Relaxed structures: Pnma Co2Si(100) on Pnna GeAsSe(001)

4 cells of Co2Si(100) on 2 of GeAsSe(001), with [02-1] along [100]; the film is strained by +3.1% and −1.6% in the plane and −0.2% along its normal. The learned potential PET-MAD placed the film on the substrate, for up to three pairs of terminations. DFT then relaxed up to 6 Å on each side of the interface, with the rest of the substrate held and the rest of the film rigid, and the same atoms of each slab alone.

The strained slab of Pnma Co2Si(100) alone (80 Co and 40 Si atoms), relaxed in r2SCAN+rVV10:
120
Lattice="10.1823 0 0 0 10.1889 0 0 0 24" pbc="T T F"
Co 1.226 2.504 6.526
Co 8.863 5.051 6.526
Co 6.317 7.598 6.526
Co 3.772 10.145 6.526
Si 5.362 1.548 6.6
Si 2.817 4.095 6.6
Si 0.271 6.642 6.6
Si 7.908 9.189 6.6
Si 1.638 0.368 7.054
Si 9.274 2.916 7.054
Si 6.729 5.463 7.054
Si 4.183 8.01 7.054
Co 7.569 1.209 7.207
Co 5.024 3.756 7.207
Co 2.478 6.303 7.207
Co 10.115 8.85 7.207
Co 3.35 2.082 7.717
Co 0.805 4.629 7.717
Co 8.441 7.176 7.717
Co 5.896 9.724 7.717
Co 9.919 1.014 8.077
Co 7.374 3.561 8.077
Co 4.828 6.108 8.077
Co 2.283 8.655 8.077
Si 3.967 0.152 8.829
Co 5.661 1.847 8.821
Si 1.421 2.699 8.829
Co 3.116 4.394 8.821
Si 9.058 5.246 8.829
Co 0.57 6.942 8.821
Si 6.512 7.793 8.829
Co 8.207 9.489 8.821
Si 7.814 1.454 9.407
Si 5.269 4.001 9.407
Si 2.723 6.549 9.407
Si 0.178 9.096 9.407
Co 1.842 0.573 9.478
Co 9.479 3.12 9.478
Co 6.933 5.668 9.478
Co 4.388 8.215 9.478
Co 3.586 2.317 10.107
Co 1.04 4.864 10.107
Co 8.677 7.412 10.107
Co 6.131 9.959 10.107
Co 9.654 0.747 10.509
Co 7.109 3.294 10.509
Co 4.563 5.841 10.509
Co 2.018 8.389 10.509
Co 1.217 2.495 11.123
Co 8.853 5.043 11.123
Co 6.308 7.59 11.123
Co 3.762 10.137 11.123
Si 5.422 1.606 11.274
Si 2.876 4.153 11.274
Si 0.331 6.7 11.274
Si 7.967 9.248 11.274
Si 1.612 0.346 11.754
Si 9.248 2.893 11.754
Si 6.703 5.44 11.754
Si 4.157 7.987 11.754
Co 7.573 1.209 11.872
Co 5.027 3.756 11.872
Co 2.482 6.304 11.872
Co 10.118 8.851 11.872
Co 3.286 2.017 12.501
Co 0.74 4.564 12.501
Co 8.377 7.111 12.501
Co 5.831 9.658 12.501
Co 9.958 1.055 12.876
Co 7.412 3.602 12.876
Co 4.867 6.149 12.876
Co 2.321 8.696 12.876
Co 5.651 1.838 13.525
Co 3.106 4.385 13.525
Co 0.56 6.932 13.525
Co 8.197 9.479 13.525
Si 3.991 0.175 13.647
Si 1.445 2.723 13.647
Si 9.082 5.27 13.647
Si 6.537 7.817 13.647
Si 7.81 1.45 14.096
Si 5.264 3.997 14.096
Si 2.719 6.545 14.096
Si 0.173 9.092 14.096
Co 1.846 0.577 14.27
Co 9.482 3.124 14.27
Co 6.937 5.672 14.27
Co 4.391 8.219 14.27
Co 3.59 2.323 14.904
Co 1.044 4.871 14.904
Co 8.681 7.418 14.904
Co 6.135 9.965 14.904
Co 9.667 0.76 15.219
Co 7.121 3.307 15.219
Co 4.576 5.854 15.219
Co 2.03 8.402 15.219
Co 1.19 2.466 15.899
Co 8.827 5.014 15.899
Co 6.281 7.561 15.899
Co 3.736 10.108 15.899
Co 7.577 1.217 16.405
Si 5.361 1.547 16.381
Co 5.031 3.764 16.405
Si 2.816 4.094 16.381
Co 2.486 6.311 16.405
Si 0.27 6.641 16.381
Co 10.123 8.859 16.405
Si 7.907 9.189 16.381
Si 1.63 0.358 16.629
Si 9.266 2.906 16.629
Si 6.721 5.453 16.629
Si 4.175 8 16.629
Co 3.261 1.993 17.174
Co 0.716 4.54 17.174
Co 8.353 7.087 17.174
Co 5.807 9.634 17.174
Co 9.733 0.825 17.471
Co 7.187 3.372 17.471
Co 4.641 5.92 17.471
Co 2.096 8.467 17.471
